Relaxed surfaces of ScRuZn2 (Fm-3m)

Miller indices refer to the conventional cell with roughly a = 6.2 Å. A slab's termination, or an adsorbate's site, needn't be the most stable one. Unless it was free, the lattice is the bulk crystal's, which may come from another functional.

A (211) slab (9 Ru, 9 Sc and 18 Zn atoms), relaxed in r2SCAN with the first 12 atoms held:
36
Lattice="4.4046 0 0 0 10.7889 0 0 0 25.0719" pbc="T T F"
Zn 0 0.899 11.264
Sc 0 3.596 11.264
Zn 0 6.294 11.264
Ru 0 8.991 11.264
Sc 2.202 0 12.536
Zn 2.202 2.697 12.536
Ru 2.202 5.394 12.536
Zn 2.202 8.092 12.536
Ru 0 1.798 13.807
Zn 0 4.495 13.807
Sc 0 7.193 13.807
Zn 0 9.89 13.807
Sc 2.202 3.326 7.584
Ru 2.202 8.699 7.618
Zn 2.202 0.496 7.705
Zn 2.202 6.009 7.694
Zn 0 7.032 7.867
Zn 0 1.882 8.636
Sc 0 9.684 8.625
Ru 0 4.504 8.682
Sc 2.202 7.684 9.919
Ru 2.202 2.225 9.97
Zn 2.202 10.357 10.029
Zn 2.202 4.834 10.058
Zn 2.202 0.432 15.043
Zn 2.202 5.955 15.014
Ru 2.202 8.564 15.102
Sc 2.202 3.105 15.153
Sc 0 1.105 16.447
Ru 0 6.285 16.39
Zn 0 8.907 16.436
Zn 0 3.757 17.205
Zn 2.202 4.78 17.378
Zn 2.202 10.293 17.367
Ru 2.202 2.09 17.454
Sc 2.202 7.462 17.488

A (111) slab (8 Ru, 8 Sc and 16 Zn atoms), relaxed in r2SCAN with the first 14 atoms held:
32
Lattice="4.4046 0 0 0 7.6289 0 0 0 29.2853" pbc="T T F"
Zn 2.202 1.271 11.945
Zn 0 5.086 11.945
Ru 0 0 12.844
Ru 2.202 3.814 12.844
Zn 0 2.543 13.744
Zn 2.202 6.357 13.744
Sc 2.202 1.271 14.643
Sc 0 5.086 14.643
Zn 0 0 15.542
Zn 2.202 3.814 15.542
Ru 0 2.543 16.441
Ru 2.202 6.357 16.441
Zn 2.202 1.271 17.34
Zn 0 5.086 17.34
Sc 0 7.372 7.844
Zn 2.202 5.675 8.109
Zn 0 2.525 8.262
Ru 2.202 0.883 9.144
Zn 2.202 3.469 9.29
Ru 0 5.025 9.309
Zn 0 0.001 10.392
Sc 2.202 6.111 10.826
Sc 0 2.685 10.956
Sc 2.202 3.672 18.33
Sc 0 0.247 18.46
Zn 2.202 6.356 18.893
Ru 2.202 1.333 19.977
Zn 0 2.889 19.995
Ru 0 5.474 20.141
Zn 2.202 3.832 21.023
Zn 0 0.683 21.176
Sc 2.202 6.614 21.441

A (331) slab (16 Ru, 16 Sc and 32 Zn atoms), relaxed in r2SCAN with the first 22 atoms held:
64
Lattice="8.8091 0 0 2.2023 9.5995 0 0 0 26.3323" pbc="T T F"
Zn 2.202 2.526 11.38
Zn 6.607 2.526 11.38
Sc 4.405 1.01 11.737
Sc 8.809 1.01 11.737
Zn 4.405 9.094 12.094
Zn 8.809 9.094 12.094
Ru 2.202 7.579 12.452
Ru 6.607 7.579 12.452
Zn 4.405 6.063 12.809
Zn 8.809 6.063 12.809
Sc 2.202 4.547 13.166
Sc 6.607 4.547 13.166
Zn 4.405 3.031 13.523
Zn 8.809 3.031 13.523
Ru 2.202 1.516 13.881
Ru 6.607 1.516 13.881
Zn 0 0 14.238
Zn 4.405 0 14.238
Sc 4.405 8.084 14.595
Sc 8.809 8.084 14.595
Zn 2.202 6.568 14.952
Zn 6.607 6.568 14.952
Zn 7.839 7.077 7.21
Sc 9.538 9.292 7.845
Zn 3.548 7.995 7.959
Ru 10.09 6.677 8.285
Zn 3.516 5.378 8.422
Ru 5.805 6.334 8.433
Zn 8.066 4.956 8.607
Zn 6.089 8.895 8.624
Sc 5.722 3.44 8.853
Sc 1.568 3.528 8.994
Zn 3.664 1.71 9.187
Zn 8.143 1.997 9.236
Ru 1.545 0.487 9.713
Ru 5.994 0.554 9.676
Sc 8.091 7.354 10.094
Zn 10.65 8.386 10.11
Sc 4.535 7.158 10.386
Zn 6.491 5.297 10.688
Zn 1.891 5.78 10.651
Ru 4.156 4.063 10.785
Ru 8.79 3.986 11.017
Ru 8.829 5.108 15.316
Ru 4.653 5.032 15.547
Zn 2.318 3.797 15.644
Zn 6.918 3.314 15.681
Sc 4.274 1.937 15.946
Zn 6.968 0.708 16.223
Sc 0.718 1.741 16.238
Ru 7.264 8.607 16.619
Ru 2.815 8.54 16.657
Zn 9.476 7.097 17.096
Zn 5.145 7.384 17.145
Sc 7.242 5.566 17.338
Sc 3.087 5.654 17.48
Zn 2.72 0.199 17.709
Zn 9.552 4.138 17.725
Ru 3.005 2.761 17.899
Zn 5.294 3.717 17.911
Ru 7.528 2.417 18.047
Zn 5.261 1.1 18.374
Sc 10.283 9.402 18.487
Zn 0.97 2.017 19.122

A (311) slab (14 Ru, 14 Sc and 28 Zn atoms), relaxed in r2SCAN with the first 22 atoms held:
56
Lattice="7.6289 0 0 2.543 8.4341 0 0 0 28.0468" pbc="T T F"
Zn 6.357 2.684 11.676
Zn 7.629 6.901 11.676
Ru 3.814 3.45 12.145
Ru 5.086 7.667 12.145
Zn 0 0 12.615
Zn 1.271 4.217 12.615
Sc 5.086 0.767 13.084
Sc 6.357 4.984 13.084
Zn 2.543 1.533 13.554
Zn 3.814 5.751 13.554
Ru 7.629 2.3 14.023
Ru 8.9 6.517 14.023
Zn 5.086 3.067 14.493
Zn 6.357 7.284 14.493
Sc 2.543 3.834 14.962
Sc 3.814 8.051 14.962
Zn 6.357 0.383 15.432
Zn 7.629 4.6 15.432
Ru 3.814 1.15 15.902
Ru 5.086 5.367 15.902
Zn 1.271 1.917 16.371
Zn 2.543 6.134 16.371
Sc 3.335 8.23 7.617
Zn 4.947 1.03 8.103
Zn 6.167 4.828 8.153
Zn 1.734 4.063 8.437
Ru 2.342 1.49 8.634
Ru 3.754 5.879 8.594
Zn 8.785 6.607 8.776
Zn 7.25 2.387 8.855
Sc 6.025 7.397 9.239
Sc 4.245 3.317 9.49
Ru 6.242 0.383 10.158
Ru 7.602 4.657 10.242
Zn 3.592 8.092 10.203
Zn 3.812 1.073 10.848
Zn 5.145 5.431 10.838
Sc 1.391 2.209 11.016
Sc 2.495 5.788 11.01
Sc 6.238 2.392 17.031
Sc 7.677 7.247 17.037
Zn 3.817 3.527 17.199
Zn 5.027 7.603 17.209
Zn 6.58 4.943 17.844
Ru 2.57 8.377 17.805
Ru 1.387 4.217 17.889
Sc 3.384 1.283 18.557
Sc 4.147 5.637 18.807
Zn 8.008 2.214 19.191
Zn 9.016 6.427 19.271
Ru 5.287 3.11 19.413
Ru 6.418 7.155 19.452
Zn 5.895 0.537 19.61
Zn 2.682 3.571 19.943
Zn 4.005 8.207 19.894
Sc 6.836 4.805 20.43
